Relaxed structures from a DFT study of these cases:
- the reaction O-H* + Ru(chd)(CO)3 → O-Ru(CO)3(chd·H)* (Ru(chd)(CO)3 = tricarbonyl(1,3-cyclohexadiene)ruthenium) at a full inhibitor layer of bis(dimethylamino)dimethylsilane (bound by SiMe2(NMe2)2 + H* → SiC4H12N* + C2H7N; 2.1 per nm²), less one molecule per cell, on amorphous SiO2 with 4.1 OH per nm²
- the reaction Ru(chd)(CO)3 → Ru(chd)(CO)2* + CO (Ru(chd)(CO)3 = tricarbonyl(1,3-cyclohexadiene)ruthenium) at a full inhibitor layer of bis(dimethylamino)dimethylsilane (bound by SiMe2(NMe2)2 + H* → SiC4H12N* + C2H7N; 2.1 per nm²), less one molecule per cell, on amorphous SiO2 with 4.1 OH per nm²
- tricarbonyl(1,3-cyclohexadiene)ruthenium adsorbed on a full inhibitor layer of bis(dimethylamino)dimethylsilane (bound by SiMe2(NMe2)2 + H* → SiC4H12N* + C2H7N; 2.1 per nm²), less one molecule per cell, on amorphous SiO2 with 4.1 OH per nm²
- the reaction [C4H12NSi]* + Ru(chd)(CO)3 → [C4H12NSi]Ru(chd)(CO)2* + CO (Ru(chd)(CO)3 = tricarbonyl(1,3-cyclohexadiene)ruthenium) at a full inhibitor layer of bis(dimethylamino)dimethylsilane (bound by SiMe2(NMe2)2 + H* → SiC4H12N* + C2H7N; 2.1 per nm²), less one molecule per cell, on amorphous SiO2 with 4.1 OH per nm²
- the reaction O-H* + Ru(chd)(CO)3 → O-Ru(CO)3(chd·H)* (Ru(chd)(CO)3 = tricarbonyl(1,3-cyclohexadiene)ruthenium) at a full inhibitor layer of bis(dimethylamino)dimethylsilane (bound by SiMe2(NMe2)2 + H* → SiC4H12N* + C2H7N; 2.1 per nm²) on amorphous SiO2 with 4.1 OH per nm²
- the reaction [C4H12NSi]* + Ru(chd)(CO)3 → [C4H12NSi]Ru(chd)(CO)2* + CO (Ru(chd)(CO)3 = tricarbonyl(1,3-cyclohexadiene)ruthenium) at a full inhibitor layer of bis(dimethylamino)dimethylsilane (bound by SiMe2(NMe2)2 + H* → SiC4H12N* + C2H7N; 2.1 per nm²) on amorphous SiO2 with 4.1 OH per nm²
- tricarbonyl(1,3-cyclohexadiene)ruthenium adsorbed on a full inhibitor layer of bis(dimethylamino)dimethylsilane (bound by SiMe2(NMe2)2 + H* → SiC4H12N* + C2H7N; 2.1 per nm²) on amorphous SiO2 with 4.1 OH per nm²
- the reaction Ru(chd)(CO)3 → Ru(chd)(CO)2* + CO (Ru(chd)(CO)3 = tricarbonyl(1,3-cyclohexadiene)ruthenium) at a full inhibitor layer of bis(dimethylamino)dimethylsilane (bound by SiMe2(NMe2)2 + H* → SiC4H12N* + C2H7N; 2.1 per nm²) on amorphous SiO2 with 4.1 OH per nm²

They can include metastable forms and reference structures, such as a clean host or a free molecule. Learned potentials proposed many of the starting structures, and made any amorphous part.

A slab (C8H34N2O60Si31), relaxed in r2SCAN+rVV10 with the first 34 atoms held:
135
Lattice="12.0481 0 0 -0.1842 12.0409 0 0 0 27.5" pbc="T T F"
H 6.495 8.504 6
H 1.397 2.37 6.221
H 5.891 4.253 6.189
H 11.44 11.547 6.235
O 0.269 11.591 6.618
O 0.771 2.226 6.933
O 8.161 3.645 7.092
H 10.633 4.226 7.212
Si 6.606 3.958 7.436
Si 6.571 8.685 7.449
Si 0.771 0.764 7.654
O 7.192 10.182 7.743
H 2.94 4.14 7.884
Si 9.444 3.98 8.027
O 5.941 2.668 8.148
O 7.549 7.546 8.092
O 5.076 8.57 8.086
O 2.237 0.405 8.21
O 6.488 5.182 8.481
O 9.145 0.083 8.704
O 11.695 0.874 8.784
O 9.067 5.368 8.81
O 3.884 10.753 8.875
O 9.703 2.679 8.951
Si 7.654 6.183 8.968
Si 7.948 10.878 9
Si 3.326 0.06 9.347
Si 10.2 1.178 9.301
Si 4.285 9.267 9.312
O 8.806 9.659 9.647
O 2.968 8.441 9.835
O 6.863 11.426 10.101
O 5.329 9.28 10.562
O 2.308 11.819 10.685
Si 3.023 4.295 9.33
O 3.017 5.889 9.471
O 4.473 1.163 9.661
Si 5.367 2.512 9.663
O 4.392 3.746 9.992
O 1.814 3.583 10.145
O 7.315 6.456 10.523
Si 2.85 7.024 10.577
O 6.557 2.618 10.775
O 10.341 1.078 10.899
Si 9.188 9.484 11.222
O 1.402 6.797 11.277
O 11.738 3.261 11.529
O 10.656 10.036 11.523
O 4.129 7.036 11.588
Si 1.308 3.308 11.661
O 9.01 7.969 11.732
Si 7.088 11.489 11.708
O 9.06 3.16 11.835
Si 10.484 2.326 11.917
Si 4.968 8.403 11.921
O 7.971 0.852 12.036
Si 7.599 2.415 11.998
Si 7.665 7.091 11.962
Si 2.003 0.281 12.141
O 8.141 10.343 12.11
O 1.962 1.919 12.219
O 0.317 11.812 12.363
O 6.406 7.97 12.516
O 1.699 4.578 12.625
Si 1.166 6.123 12.739
O 5.843 11.358 12.729
Si 11.403 10.618 12.836
O 3.99 9.262 12.87
O 7.973 5.972 13.063
O 11.707 6.121 13.345
O 2.744 11.611 13.267
O 10.764 1.819 13.403
O 0.221 9.358 13.365
O 7.059 2.773 13.477
H 9.302 3.864 13.579
O 1.933 7.179 13.725
O 10.349 11.264 13.906
Si 3.367 10.28 13.97
Si 1.137 8.471 14.368
H 7.956 10.332 14.365
Si 5.947 11.321 14.388
Si 10.312 0.739 14.531
O 9.295 4.221 14.478
Si 8.58 5.676 14.534
O 8.753 1.078 14.824
Si 7.36 1.921 14.865
Si 11.311 6.458 14.914
O 9.724 6.765 14.945
O 2.279 9.488 14.887
O 7.137 10.34 14.872
O 4.557 10.726 14.948
O 6.221 0.777 14.956
H 1.486 2.822 15.07
H 4.574 6.432 15.216
H 5.446 7.963 15.151
H 2.53 4.222 15.328
O 0.095 7.785 15.409
O 7.437 5.637 15.657
O 11.234 0.853 15.828
C 1.913 3.476 15.835
C 5.074 7.188 15.826
O 11.689 5.224 15.857
H 7.291 3.818 16.042
O 7.193 2.86 16.155
H 11.327 1.733 16.303
H 2.58 2.872 16.455
H 4.334 7.654 16.48
H 7.852 8.555 16.669
Si 0.567 4.281 16.82
Si 6.519 6.506 16.767
H 9.749 4.027 17.035
H 4.131 5.03 17.148
N 11.553 3.02 17.425
C 7.626 7.826 17.45
H 5.055 3.58 17.581
C 10.193 3.405 17.81
H 1.831 6.155 17.812
H 8.576 7.43 17.814
H 9.572 2.51 17.913
C 4.819 4.609 17.881
N 6.011 5.428 17.99
H 1.127 1.885 18.161
C 1.204 5.35 18.201
H 7.139 8.359 18.27
C 0.115 2.171 18.454
H 11.581 1.252 18.565
H 0.373 5.814 18.74
H 7.265 3.898 18.752
H 10.171 3.946 18.766
H 4.297 4.571 18.846
H 1.799 4.785 18.921
C 6.936 4.919 18.986
H 7.819 5.556 19.053
H 0.159 2.671 19.43
H 6.463 4.9 19.975

A slab (C17H42N2O63RuSi31), relaxed in r2SCAN+rVV10 with the first 34 atoms held:
156
Lattice="12.0481 0 0 -0.1842 12.0409 0 0 0 30" pbc="T T F"
H 6.495 8.504 6
H 1.397 2.37 6.221
H 5.891 4.253 6.189
H 11.44 11.547 6.235
O 0.269 11.591 6.618
O 0.771 2.226 6.933
O 8.161 3.645 7.092
H 10.633 4.226 7.212
Si 6.606 3.958 7.436
Si 6.571 8.685 7.449
Si 0.771 0.764 7.654
O 7.192 10.182 7.744
H 2.94 4.14 7.884
Si 9.444 3.98 8.027
O 5.941 2.668 8.148
O 7.549 7.546 8.092
O 5.076 8.57 8.086
O 2.237 0.405 8.21
O 6.488 5.182 8.481
O 9.145 0.083 8.704
O 11.695 0.874 8.784
O 9.067 5.368 8.81
O 3.884 10.753 8.875
O 9.703 2.679 8.951
Si 7.654 6.183 8.968
Si 7.948 10.878 9.001
Si 3.326 0.06 9.346
Si 10.2 1.178 9.301
Si 4.285 9.267 9.312
O 8.806 9.659 9.647
O 2.968 8.441 9.835
O 6.863 11.426 10.101
O 5.329 9.28 10.562
O 2.308 11.819 10.685
Si 3.02 4.297 9.33
O 3.006 5.89 9.482
O 4.47 1.165 9.663
Si 5.366 2.513 9.663
O 4.39 3.748 9.99
O 1.812 3.58 10.141
O 7.313 6.458 10.52
Si 2.846 7.028 10.587
O 6.553 2.62 10.776
O 10.341 1.075 10.899
Si 9.196 9.481 11.22
O 1.403 6.805 11.3
O 11.741 3.264 11.531
O 10.665 10.042 11.515
O 4.129 7.04 11.594
Si 1.311 3.314 11.659
O 9.027 7.96 11.718
Si 7.092 11.468 11.718
O 9.06 3.155 11.818
Si 10.485 2.327 11.912
Si 4.977 8.402 11.918
Si 7.599 2.413 11.995
Si 7.675 7.097 11.956
Si 2.007 0.292 12.136
O 7.947 0.847 12.051
O 8.154 10.337 12.095
O 1.968 1.926 12.218
O 0.328 11.815 12.366
O 6.418 7.982 12.503
O 1.715 4.58 12.621
Si 1.18 6.121 12.762
Si 11.405 10.622 12.831
O 5.858 11.307 12.762
O 3.999 9.269 12.868
O 7.958 5.971 13.056
O 2.763 11.633 13.264
O 10.758 1.827 13.401
O 11.735 6.097 13.398
O 0.225 9.356 13.35
O 7.077 2.792 13.477
H 9.333 3.89 13.537
O 1.945 7.188 13.741
Si 3.364 10.286 13.948
O 10.378 11.277 13.914
O 9.353 4.245 14.436
Si 1.136 8.48 14.363
Si 5.972 11.325 14.416
Si 10.32 0.747 14.531
Si 8.605 5.683 14.512
H 4.912 6.312 14.693
O 8.759 1.083 14.845
O 6.226 0.795 14.94
Si 7.37 1.94 14.863
Si 11.294 6.49 14.943
O 9.712 6.818 14.897
H 5.516 7.956 14.919
O 2.273 9.511 14.87
O 7.147 10.354 14.912
O 4.548 10.73 14.961
H 1.354 2.948 15.077
H 2.388 4.353 15.369
C 5.13 7.078 15.442
O 0.094 7.817 15.417
H 7.891 10.676 15.438
O 7.501 5.594 15.669
O 11.245 0.876 15.829
H 2.207 0.248 15.941
C 1.791 3.578 15.857
H 4.195 7.363 15.923
O 11.582 5.304 15.97
H 7.291 3.832 16.052
O 7.175 2.871 16.151
H 11.302 1.756 16.328
H 2.475 2.961 16.441
H 4.258 1.556 16.519
H 7.857 8.485 16.518
Si 6.447 6.503 16.617
C 2.634 0.215 16.94
Si 0.454 4.319 16.898
H 9.626 3.969 17.001
H 3.935 5.276 16.956
C 9.454 10.643 16.975
C 3.787 0.967 17.3
H 4.72 3.733 17.339
C 7.482 7.862 17.333
N 11.449 3.018 17.442
Ru 4.06 10.819 17.399
C 4.577 4.768 17.674
H 1.162 10.644 17.672
C 10.067 3.365 17.79
N 5.833 5.467 17.815
H 9.47 2.454 17.887
H 8.345 7.477 17.881
C 3.949 9.016 17.884
O 10.126 10.455 17.858
C 1.998 11.301 17.876
H 1.69 6.149 18.021
H 6.901 8.497 18.003
C 5.816 11.138 17.978
H 1.045 1.966 18.251
C 1.064 5.313 18.341
O 3.787 7.975 18.361
C 0.007 2.194 18.497
O 6.826 11.427 18.462
H 11.522 1.243 18.577
H 4.048 4.747 18.634
C 3.915 1.504 18.713
H 6.924 3.871 18.685
H 10.007 3.913 18.741
H 3.337 2.434 18.804
H 4.955 1.781 18.898
C 6.667 4.924 18.869
H 0.218 5.729 18.895
H 1.653 4.711 19.036
H 7.597 5.489 18.954
C 2.835 11.232 19.064
H -0.024 2.692 19.475
C 3.426 0.478 19.746
H 2.627 10.411 19.745
H 6.151 4.982 19.835
H 2.575 0.87 20.318
H 4.211 0.261 20.474

A slab (C16H42N2O62RuSi31), relaxed in r2SCAN+rVV10 with the first 34 atoms held:
154
Lattice="12.0481 0 0 -0.1842 12.0409 0 0 0 30" pbc="T T F"
H 6.495 8.504 6
H 1.397 2.37 6.221
H 5.891 4.253 6.189
H 11.44 11.547 6.235
O 0.269 11.591 6.618
O 0.771 2.226 6.933
O 8.161 3.645 7.092
H 10.633 4.226 7.212
Si 6.606 3.958 7.436
Si 6.571 8.685 7.449
Si 0.771 0.764 7.654
O 7.192 10.182 7.744
H 2.94 4.14 7.884
Si 9.444 3.98 8.027
O 5.941 2.668 8.148
O 7.549 7.546 8.092
O 5.076 8.57 8.086
O 2.237 0.405 8.21
O 6.488 5.182 8.481
O 9.145 0.083 8.704
O 11.695 0.874 8.784
O 9.067 5.368 8.81
O 3.884 10.753 8.875
O 9.703 2.679 8.951
Si 7.654 6.183 8.968
Si 7.948 10.878 9.001
Si 3.326 0.06 9.346
Si 10.2 1.178 9.301
Si 4.285 9.267 9.312
O 8.806 9.659 9.647
O 2.968 8.441 9.835
O 6.863 11.426 10.101
O 5.329 9.28 10.562
O 2.308 11.819 10.685
Si 3.022 4.295 9.331
O 3.008 5.889 9.482
O 4.472 1.164 9.662
Si 5.368 2.512 9.664
O 4.393 3.748 9.991
O 1.816 3.575 10.141
O 7.316 6.458 10.52
Si 2.846 7.027 10.586
O 6.559 2.616 10.774
O 10.345 1.076 10.898
Si 9.191 9.484 11.223
O 1.404 6.801 11.299
O 11.745 3.262 11.535
O 10.656 10.048 11.525
O 4.13 7.041 11.593
Si 1.316 3.31 11.661
O 9.02 7.966 11.727
Si 7.086 11.484 11.71
O 9.066 3.156 11.822
Si 10.49 2.324 11.917
Si 4.976 8.403 11.919
O 7.962 0.849 12.044
Si 7.604 2.416 11.996
Si 7.672 7.092 11.958
Si 2.01 0.286 12.141
O 8.142 10.34 12.109
O 1.969 1.92 12.219
O 0.331 11.808 12.383
O 6.42 7.985 12.501
O 1.724 4.578 12.619
O 5.844 11.339 12.738
Si 1.186 6.118 12.763
Si 11.4 10.621 12.844
O 4.005 9.272 12.871
O 7.953 5.969 13.06
O 2.771 11.629 13.266
O 10.766 1.816 13.401
O 11.743 6.086 13.402
O 0.213 9.351 13.363
O 7.072 2.786 13.474
H 9.328 3.895 13.541
O 1.95 7.191 13.734
O 10.351 11.27 13.916
Si 3.369 10.283 13.956
O 9.341 4.245 14.442
Si 1.137 8.475 14.368
H 7.976 10.334 14.405
Si 5.966 11.322 14.394
Si 10.319 0.748 14.543
Si 8.602 5.687 14.519
H 4.934 6.394 14.719
O 8.761 1.096 14.839
O 6.227 0.785 14.931
Si 7.365 1.937 14.866
Si 11.295 6.483 14.946
O 9.716 6.825 14.879
H 5.597 8.018 14.932
O 2.274 9.509 14.871
O 7.14 10.335 14.886
O 4.559 10.724 14.967
H 1.359 2.969 15.087
H 2.38 4.38 15.393
O 0.105 7.802 15.421
C 5.179 7.159 15.461
O 7.507 5.616 15.681
O 11.254 0.866 15.829
H 2.236 0.287 15.923
C 1.788 3.597 15.873
H 4.256 7.48 15.94
O 11.563 5.295 15.974
O 7.154 2.873 16.146
H 7.275 3.833 16.052
H 11.312 1.74 16.337
H 4.3 1.565 16.522
H 2.476 2.981 16.453
Si 6.475 6.546 16.641
H 7.855 8.582 16.646
C 2.649 0.253 16.928
Si 0.441 4.321 16.912
H 3.939 5.35 16.927
H 9.614 3.938 16.993
C 3.809 0.988 17.299
H 4.699 3.791 17.302
C 7.525 7.867 17.403
Ru 4.038 10.83 17.423
N 11.446 3.012 17.452
C 4.563 4.824 17.648
H 1.132 10.717 17.653
C 10.058 3.345 17.789
N 5.824 5.507 17.819
H 9.472 2.427 17.89
H 8.417 7.452 17.877
C 3.888 9.031 17.906
C 1.98 11.356 17.865
H 1.66 6.164 18.031
C 5.792 11.118 18.042
H 6.965 8.422 18.157
H 1.051 1.988 18.282
C 1.037 5.326 18.353
O 3.697 7.989 18.37
C 0.006 2.201 18.516
H 11.535 1.242 18.594
H 4.018 4.797 18.599
O 6.786 11.391 18.561
C 3.924 1.533 18.711
H 6.886 3.889 18.684
H 9.984 3.9 18.735
H 3.357 2.47 18.787
H 4.965 1.798 18.908
C 6.635 4.941 18.879
H 0.185 5.741 18.9
H 7.568 5.497 18.989
H 1.626 4.732 19.055
C 2.796 11.279 19.066
H -0.042 2.702 19.492
C 3.407 0.521 19.744
H 2.561 10.468 19.749
H 6.104 4.989 19.837
H 2.561 0.933 20.309
H 4.183 0.291 20.478

A slab (C8H34N2O60Si31), relaxed in r2SCAN+rVV10 with the first 34 atoms held:
135
Lattice="12.0481 0 0 -0.1842 12.0409 0 0 0 27.5" pbc="T T F"
H 6.495 8.504 6
H 1.397 2.37 6.221
H 5.891 4.253 6.189
H 11.44 11.547 6.235
O 0.269 11.591 6.618
O 0.771 2.226 6.933
O 8.161 3.645 7.092
H 10.633 4.226 7.212
Si 6.606 3.958 7.436
Si 6.571 8.685 7.449
Si 0.771 0.764 7.654
O 7.192 10.182 7.743
H 2.94 4.14 7.884
Si 9.444 3.98 8.027
O 5.941 2.668 8.148
O 7.549 7.546 8.092
O 5.076 8.57 8.086
O 2.237 0.405 8.21
O 6.488 5.182 8.481
O 9.145 0.083 8.704
O 11.695 0.874 8.784
O 9.067 5.368 8.81
O 3.884 10.753 8.875
O 9.703 2.679 8.951
Si 7.654 6.183 8.968
Si 7.948 10.878 9
Si 3.326 0.06 9.347
Si 10.2 1.178 9.301
Si 4.285 9.267 9.312
O 8.806 9.659 9.647
O 2.968 8.441 9.835
O 6.863 11.426 10.101
O 5.329 9.28 10.562
O 2.308 11.819 10.685
Si 3.023 4.298 9.331
O 3.012 5.893 9.472
O 4.471 1.165 9.661
Si 5.366 2.514 9.662
O 4.395 3.752 9.99
O 1.822 3.586 10.153
O 7.319 6.452 10.526
Si 2.845 7.024 10.581
O 6.559 2.623 10.768
O 10.343 1.08 10.898
Si 9.187 9.486 11.225
O 1.404 6.79 11.292
O 11.744 3.266 11.521
O 10.654 10.036 11.536
O 4.129 7.036 11.588
Si 1.313 3.309 11.669
O 9.01 7.97 11.733
Si 7.089 11.492 11.707
O 9.066 3.169 11.82
Si 10.489 2.334 11.908
Si 4.965 8.404 11.918
O 7.972 0.858 12.029
Si 7.608 2.422 11.984
Si 7.666 7.092 11.964
Si 2.003 0.281 12.141
O 8.141 10.347 12.108
O 1.964 1.917 12.222
O 0.316 11.811 12.36
O 6.404 7.971 12.511
O 1.702 4.573 12.641
O 5.841 11.361 12.722
Si 1.167 6.116 12.757
Si 11.406 10.619 12.845
O 3.992 9.259 12.877
O 7.958 5.982 13.08
O 2.739 11.605 13.267
O 10.764 1.832 13.396
O 11.707 6.113 13.364
O 0.223 9.36 13.378
O 7.074 2.788 13.464
H 9.31 3.88 13.589
O 1.934 7.18 13.735
H 5.125 5.191 13.908
O 10.368 11.276 13.927
Si 3.367 10.28 13.973
Si 1.135 8.469 14.381
H 7.999 10.432 14.439
Si 5.944 11.339 14.382
Si 10.324 0.758 14.528
O 9.286 4.228 14.49
Si 8.563 5.682 14.554
O 8.756 1.07 14.808
Si 7.369 1.921 14.841
O 6.206 0.805 14.929
C 4.768 4.998 14.925
Si 11.305 6.449 14.932
H 5.684 8.049 14.914
O 2.283 9.484 14.895
O 7.147 10.389 14.884
O 4.557 10.743 14.944
H 3.731 5.334 14.971
O 9.716 6.761 14.964
H 4.789 3.917 15.076
O 0.092 7.78 15.421
O 7.433 5.632 15.691
O 11.238 0.907 15.83
O 11.703 5.207 15.861
C 5.569 7.761 15.96
O 7.203 2.844 16.141
H 7.472 3.771 16.074
Si 5.829 5.94 16.121
H 11.32 1.789 16.288
H 2.206 3.513 16.339
H 4.563 8.044 16.276
H 6.286 8.366 16.515
H 9.536 3.957 17.027
H 2.552 5.13 16.963
C 1.994 4.211 17.153
Si 0.189 4.574 17.278
H 4.891 3.505 17.37
N 11.371 3.07 17.534
H 9.408 2.296 17.595
C 9.93 3.244 17.748
N 5.595 5.452 17.744
H 2.39 3.786 18.076
C 5.313 4.097 18.179
H 0.932 1.974 18.352
H 11.395 1.226 18.536
H 6.217 3.58 18.528
H 0.389 6.709 18.5
H 6.321 7.275 18.504
C 11.93 2.179 18.558
C 11.845 5.798 18.622
H 10.792 6.088 18.594
H 9.703 3.601 18.762
C 6.136 6.252 18.827
H 4.596 4.113 19.008
H 7.081 5.839 19.208
H 11.839 2.595 19.572
H 0.004 5.395 19.616
H 5.431 6.287 19.666

A slab (C17H42N2O63RuSi31), relaxed in r2SCAN+rVV10 with the first 34 atoms held:
156
Lattice="12.0481 0 0 -0.1842 12.0409 0 0 0 30" pbc="T T F"
H 6.495 8.504 6
H 1.397 2.37 6.221
H 5.891 4.253 6.189
H 11.44 11.547 6.235
O 0.269 11.591 6.618
O 0.771 2.226 6.933
O 8.161 3.645 7.092
H 10.633 4.226 7.212
Si 6.606 3.958 7.436
Si 6.571 8.685 7.449
Si 0.771 0.764 7.654
O 7.192 10.182 7.744
H 2.94 4.14 7.884
Si 9.444 3.98 8.027
O 5.941 2.668 8.148
O 7.549 7.546 8.092
O 5.076 8.57 8.086
O 2.237 0.405 8.21
O 6.488 5.182 8.481
O 9.145 0.083 8.704
O 11.695 0.874 8.784
O 9.067 5.368 8.81
O 3.884 10.753 8.875
O 9.703 2.679 8.951
Si 7.654 6.183 8.968
Si 7.948 10.878 9.001
Si 3.326 0.06 9.346
Si 10.2 1.178 9.301
Si 4.285 9.267 9.312
O 8.806 9.659 9.647
O 2.968 8.441 9.835
O 6.863 11.426 10.101
O 5.329 9.28 10.562
O 2.308 11.819 10.685
Si 3.017 4.302 9.336
O 2.991 5.896 9.491
O 4.472 1.168 9.665
Si 5.37 2.518 9.667
O 4.393 3.755 9.988
O 1.816 3.593 10.162
O 7.312 6.466 10.518
Si 2.832 7.031 10.6
O 6.564 2.642 10.777
O 10.352 1.08 10.9
Si 9.19 9.486 11.219
O 1.401 6.794 11.339
O 10.67 10.033 11.471
O 11.761 3.248 11.566
O 4.124 7.045 11.598
Si 1.329 3.314 11.685
O 9.011 7.973 11.741
Si 7.098 11.503 11.705
O 9.092 3.164 11.842
Si 10.505 2.31 11.942
Si 4.973 8.407 11.92
O 7.982 0.868 12.008
Si 7.624 2.433 11.99
Si 7.667 7.089 11.959
Si 2.013 0.302 12.132
O 8.148 10.351 12.108
O 2.011 1.934 12.227
O 0.31 11.872 12.322
O 6.409 7.969 12.518
O 1.722 4.573 12.662
O 5.853 11.388 12.729
Si 1.18 6.108 12.809
Si 11.431 10.638 12.763
O 4.009 9.273 12.876
O 7.952 5.946 13.042
O 0.339 9.411 13.225
O 2.744 11.619 13.254
O 10.775 1.802 13.432
O 7.097 2.787 13.477
O 11.741 6.064 13.476
H 9.403 3.893 13.647
H 4.913 5.538 13.737
O 1.94 7.19 13.772
O 10.367 11.232 13.843
Si 3.382 10.301 13.959
Si 1.151 8.528 14.312
H 7.939 10.337 14.358
Si 5.947 11.368 14.388
Si 10.323 0.694 14.539
O 9.34 4.278 14.53
Si 8.554 5.702 14.529
H 4.97 3.996 14.583
C 4.745 5.057 14.704
O 8.735 0.995 14.759
Si 7.397 1.911 14.85
H 3.681 5.158 14.936
O 9.661 6.845 14.883
O 2.3 9.505 14.883
O 7.137 10.402 14.887
O 4.556 10.77 14.944
O 6.198 0.829 14.958
Si 11.255 6.583 14.968
H 5.869 8.168 15.141
O 0.013 7.975 15.32
H 1.192 0.003 15.461
O 7.404 5.651 15.645
H 2.289 2.128 15.777
O 11.161 0.804 15.867
Si 5.773 5.872 16.015
H 7.565 3.765 16.094
C 5.51 7.703 16.061
O 7.314 2.834 16.157
O 11.625 5.573 16.164
H 4.447 7.934 16.164
O 9.552 9.408 16.194
H 2.582 11.679 16.158
C 1.801 0.106 16.36
C 2.039 1.579 16.69
H 0.092 2.538 16.71
C 10.063 10.296 16.69
H 4.381 3.508 16.814
H 6.039 8.196 16.879
H 10.052 3.778 16.985
H 2.918 1.627 17.343
C 0.878 2.258 17.412
H 2.197 5.136 17.462
N 5.459 5.159 17.535
C 1.017 11.405 17.528
H 1.303 10.364 17.649
C 4.827 3.871 17.739
Ru 10.773 11.793 17.66
Si 11.896 5.864 17.775
H 2.09 6.868 17.764
C 9.219 0.539 17.941
H 1.22 3.184 17.878
H 11.679 8.35 17.87
H 5.545 3.114 18.078
C 9.925 3.952 18.053
C 1.686 5.895 18.058
H 10.107 7.562 18.065
O 8.157 0.865 18.194
H 9.006 4.543 18.204
C 11.169 7.495 18.315
C 0.351 1.395 18.528
H 9.767 2.984 18.537
H 4.031 3.95 18.492
N 11.104 4.586 18.616
H 6.555 6.629 18.564
C 0.868 0.096 18.688
C 6.04 5.686 18.753
H 1.957 5.734 19.105
H 6.768 4.987 19.186
C 10.511 10.859 19.247
H 12.017 1.902 19.407
H 11.253 7.58 19.402
H 5.267 5.871 19.512
H 0.677 11.656 19.66
C 11.044 4.677 20.06
O 10.3 10.28 20.215
H 10.176 5.255 20.416
H 10.97 3.677 20.507
H 11.945 5.149 20.46

A slab (C17H42N2O63RuSi31), relaxed in r2SCAN+rVV10 with the first 34 atoms held:
156
Lattice="12.0481 0 0 -0.1842 12.0409 0 0 0 30" pbc="T T F"
H 6.495 8.504 6
H 1.397 2.37 6.221
H 5.891 4.253 6.189
H 11.44 11.547 6.235
O 0.269 11.591 6.618
O 0.771 2.226 6.933
O 8.161 3.645 7.092
H 10.633 4.226 7.212
Si 6.606 3.958 7.436
Si 6.571 8.685 7.449
Si 0.771 0.764 7.654
O 7.192 10.182 7.744
H 2.94 4.14 7.884
Si 9.444 3.98 8.027
O 5.941 2.668 8.148
O 7.549 7.546 8.092
O 5.076 8.57 8.086
O 2.237 0.405 8.21
O 6.488 5.182 8.481
O 9.145 0.083 8.704
O 11.695 0.874 8.784
O 9.067 5.368 8.81
O 3.884 10.753 8.875
O 9.703 2.679 8.951
Si 7.654 6.183 8.968
Si 7.948 10.878 9.001
Si 3.326 0.06 9.346
Si 10.2 1.178 9.301
Si 4.285 9.267 9.312
O 8.806 9.659 9.647
O 2.968 8.441 9.835
O 6.863 11.426 10.101
O 5.329 9.28 10.562
O 2.308 11.819 10.685
Si 3.018 4.302 9.335
O 2.991 5.896 9.491
O 4.472 1.168 9.665
Si 5.369 2.519 9.667
O 4.393 3.755 9.988
O 1.816 3.594 10.163
O 7.313 6.466 10.518
Si 2.832 7.031 10.6
O 6.564 2.642 10.778
O 10.352 1.08 10.9
Si 9.19 9.486 11.22
O 1.401 6.794 11.339
O 10.669 10.034 11.472
O 11.761 3.249 11.564
O 4.123 7.045 11.599
Si 1.329 3.315 11.685
O 9.011 7.973 11.741
Si 7.099 11.504 11.705
O 9.092 3.166 11.839
Si 10.504 2.312 11.939
Si 4.974 8.407 11.92
O 7.982 0.869 12.008
Si 7.624 2.435 11.989
Si 7.668 7.088 11.96
Si 2.013 0.304 12.132
O 8.148 10.352 12.108
O 2.012 1.936 12.227
O 0.309 11.876 12.321
O 6.409 7.968 12.518
O 1.72 4.574 12.663
O 5.854 11.39 12.729
Si 1.178 6.109 12.809
Si 11.431 10.641 12.762
O 4.011 9.274 12.876
O 7.954 5.945 13.043
O 0.344 9.416 13.221
O 2.744 11.619 13.254
O 10.772 1.806 13.431
O 7.099 2.788 13.477
O 11.739 6.066 13.477
H 9.418 3.894 13.663
H 4.896 5.564 13.761
O 1.938 7.191 13.772
O 10.368 11.234 13.843
Si 3.383 10.302 13.958
Si 1.152 8.531 14.309
H 7.94 10.338 14.358
Si 5.948 11.37 14.388
Si 10.324 0.697 14.538
O 9.341 4.283 14.543
Si 8.553 5.706 14.532
H 4.97 4.016 14.595
C 4.74 5.074 14.726
O 8.737 0.997 14.762
Si 7.398 1.913 14.85
O 9.659 6.852 14.882
O 2.302 9.506 14.883
O 7.138 10.403 14.887
O 4.557 10.772 14.943
O 6.199 0.83 14.958
H 3.678 5.167 14.969
Si 11.253 6.59 14.967
H 5.825 8.165 15.131
O 0.01 7.983 15.315
H 1.01 12.035 15.454
O 7.404 5.657 15.648
H 2.293 2.123 15.731
O 11.167 0.811 15.863
Si 5.778 5.884 16.033
H 7.571 3.765 16.094
C 5.53 7.717 16.082
H 2.587 11.681 16.149
O 7.312 2.836 16.157
O 11.622 5.585 16.169
O 9.556 9.428 16.224
C 1.808 0.112 16.348
H 4.48 7.964 16.261
C 2.049 1.589 16.653
H 0.104 2.555 16.674
C 10.07 10.318 16.714
H 4.427 3.499 16.83
H 6.128 8.215 16.849
H 10.058 3.791 17.07
H 2.933 1.647 17.299
C 0.895 2.281 17.374
H 2.237 5.141 17.436
C 1.029 11.428 17.53
N 5.467 5.173 17.554
H 2.127 6.889 17.611
H 1.315 10.39 17.666
Ru 10.79 11.821 17.668
H 1.242 3.212 17.826
C 4.852 3.876 17.758
Si 11.943 5.892 17.767
H 11.71 8.378 17.849
C 9.248 0.59 17.966
C 1.74 5.939 17.99
H 5.577 3.133 18.113
C 9.962 4.016 18.133
H 10.152 7.58 18.105
O 8.198 0.938 18.235
H 9.073 4.653 18.276
C 11.223 7.523 18.318
C 0.373 1.436 18.505
H 4.044 3.948 18.499
N 11.182 4.617 18.644
H 6.513 6.674 18.59
C 0.888 0.138 18.682
H 9.772 3.077 18.662
C 6.028 5.714 18.774
H 2.046 5.86 19.036
H 6.777 5.037 19.209
C 10.54 10.892 19.26
H -0.005 1.957 19.377
H 11.344 7.618 19.401
H 5.248 5.871 19.531
H 0.701 11.713 19.662
C 11.176 4.731 20.09
O 10.344 10.316 20.232
H 0.063 5.167 20.449
H 10.347 5.352 20.468
H 11.075 3.742 20.553
